Relaxed surfaces of AgAu3Cu4 (I4/mmm)

Miller indices refer to the conventional cell with roughly a = 5.7 Å, c = 7.2 Å. A slab's termination, or an adsorbate's site, needn't be the most stable one. Unless it was free, the lattice is the bulk crystal's, which may come from another functional.

A (101) slab (2 Ag, 6 Au and 8 Cu atoms), relaxed in r2SCAN with the first 8 atoms held:
16
Lattice="5.3859 0 0 2.3847 4.8292 0 0 0 21.0817" pbc="T T F"
Au 2.113 1.313 5.938
Ag 5.959 3.703 5.851
Cu 4.748 1.258 6.035
Cu 3.231 3.7 6.035
Au 0.616 0.383 8.177
Cu 3.309 0.383 8.177
Cu 1.809 2.798 8.177
Au 4.502 2.798 8.177
Ag 2.976 1.849 10.395
Cu 5.668 1.833 10.395
Au 6.837 4.249 10.367
Cu 4.153 4.271 10.395
Au 1.45 0.901 12.632
Cu 4.166 0.869 12.578
Au 5.27 3.275 12.605
Cu 2.624 3.351 12.578

A (101) slab with O added as an adsorbate (2 Ag, 6 Au, 8 Cu and 1 O atoms), relaxed in r2SCAN with the first 8 atoms held:
17
Lattice="5.3859 0 0 2.3847 4.8292 0 0 0 21.0817" pbc="T T F"
Au 1.473 0.915 5.943
Cu 4.188 0.906 5.982
Au 5.311 3.3 5.958
Cu 2.666 3.354 5.982
Ag 3.001 1.865 8.177
Cu 5.694 1.865 8.177
Cu 4.194 4.28 8.177
Au 6.886 4.28 8.177
Au 0.673 0.418 10.343
Cu 3.366 0.354 10.408
Au 4.516 2.806 10.441
Cu 1.808 2.861 10.408
Au 2.163 1.344 12.525
Cu 4.78 1.391 12.618
Cu 3.364 3.67 12.618
Ag 5.973 3.712 12.798
O 7.68 4.773 13.646

A (101) slab with O added as an adsorbate (2 Ag, 6 Au, 8 Cu and 1 O atoms), relaxed in r2SCAN with the first 8 atoms held:
17
Lattice="5.3859 0 0 2.3847 4.8292 0 0 0 21.0817" pbc="T T F"
Au 1.473 0.915 5.943
Cu 4.188 0.906 5.982
Au 5.311 3.3 5.958
Cu 2.666 3.354 5.982
Ag 3.001 1.865 8.177
Cu 5.694 1.865 8.177
Cu 4.194 4.28 8.177
Au 6.886 4.28 8.177
Au 4.507 2.801 10.347
Au 0.641 0.398 10.386
Cu 3.329 0.364 10.423
Cu 1.8 2.824 10.423
Cu 4.857 1.176 12.583
Cu 3.204 3.834 12.583
Au 2.071 1.287 12.674
Ag 5.924 3.682 12.704
O 3.763 2.339 13.553

A (101) slab with OH added as an adsorbate (2 Ag, 6 Au, 8 Cu, 1 H and 1 O atoms), relaxed in r2SCAN with the first 8 atoms held:
18
Lattice="5.3859 0 0 2.3847 4.8292 0 0 0 21.0817" pbc="T T F"
Au 1.473 0.915 5.943
Cu 4.188 0.906 5.982
Au 5.311 3.3 5.958
Cu 2.666 3.354 5.982
Ag 3.001 1.865 8.177
Cu 5.694 1.865 8.177
Cu 4.194 4.28 8.177
Au 6.886 4.28 8.177
Cu 3.301 0.314 10.342
Cu 1.743 2.821 10.342
Au 0.603 0.375 10.392
Au 4.46 2.772 10.442
Au 2.233 1.388 12.467
Cu 4.833 1.447 12.657
Cu 3.437 3.694 12.657
Ag 6.039 3.753 12.664
O 7.747 4.815 13.888
H 0.06 0.038 14.844

A (101) slab with OH added as an adsorbate (2 Ag, 6 Au, 8 Cu, 1 H and 1 O atoms), relaxed in r2SCAN with the first 8 atoms held:
18
Lattice="5.3859 0 0 2.3847 4.8292 0 0 0 21.0817" pbc="T T F"
Au 1.473 0.915 5.943
Cu 4.188 0.906 5.982
Au 5.311 3.3 5.958
Cu 2.666 3.354 5.982
Ag 3.001 1.865 8.177
Cu 5.694 1.865 8.177
Cu 4.194 4.28 8.177
Au 6.886 4.28 8.177
Cu 3.255 0.278 10.315
Cu 1.69 2.795 10.315
Au 4.448 2.764 10.409
Au 0.595 0.369 10.476
Au 2.694 1.674 12.432
Ag 6.656 4.137 12.639
Cu 5.461 1.625 12.701
Cu 3.875 4.177 12.703
O 4.959 3.08 13.941
H 4.769 2.96 14.876

A (101) slab with OH added as an adsorbate (2 Ag, 6 Au, 8 Cu, 1 H and 1 O atoms), relaxed in r2SCAN with the first 8 atoms held:
18
Lattice="5.3859 0 0 2.3847 4.8292 0 0 0 21.0817" pbc="T T F"
Au 2.113 1.313 5.938
Ag 5.959 3.703 5.851
Cu 4.748 1.258 6.035
Cu 3.231 3.7 6.035
Au 0.616 0.383 8.177
Cu 3.309 0.383 8.177
Cu 1.809 2.798 8.177
Au 4.502 2.798 8.177
Cu 5.851 1.968 10.251
Cu 4.356 4.373 10.251
Ag 3.128 1.942 10.549
Au 7.004 4.351 10.499
Au 1.268 0.786 12.435
Au 5.018 3.117 12.445
Cu 3.892 0.77 12.865
Cu 2.416 3.144 12.865
O 6.994 4.343 14.189
H 7.578 4.706 14.864

A (101) slab (2 Ag, 6 Au and 8 Cu atoms), relaxed in r2SCAN with the first 8 atoms held:
16
Lattice="5.3859 0 0 2.3847 4.8292 0 0 0 21.0817" pbc="T T F"
Au 1.473 0.915 5.943
Cu 4.188 0.906 5.982
Au 5.311 3.3 5.958
Cu 2.666 3.354 5.982
Ag 3.001 1.865 8.177
Cu 5.694 1.865 8.177
Cu 4.194 4.28 8.177
Au 6.886 4.28 8.177
Au 0.675 0.42 10.346
Cu 3.354 0.365 10.426
Cu 1.812 2.845 10.426
Au 4.524 2.812 10.373
Cu 4.786 1.257 12.506
Cu 3.245 3.735 12.506
Au 2.144 1.333 12.636
Ag 5.971 3.711 12.744
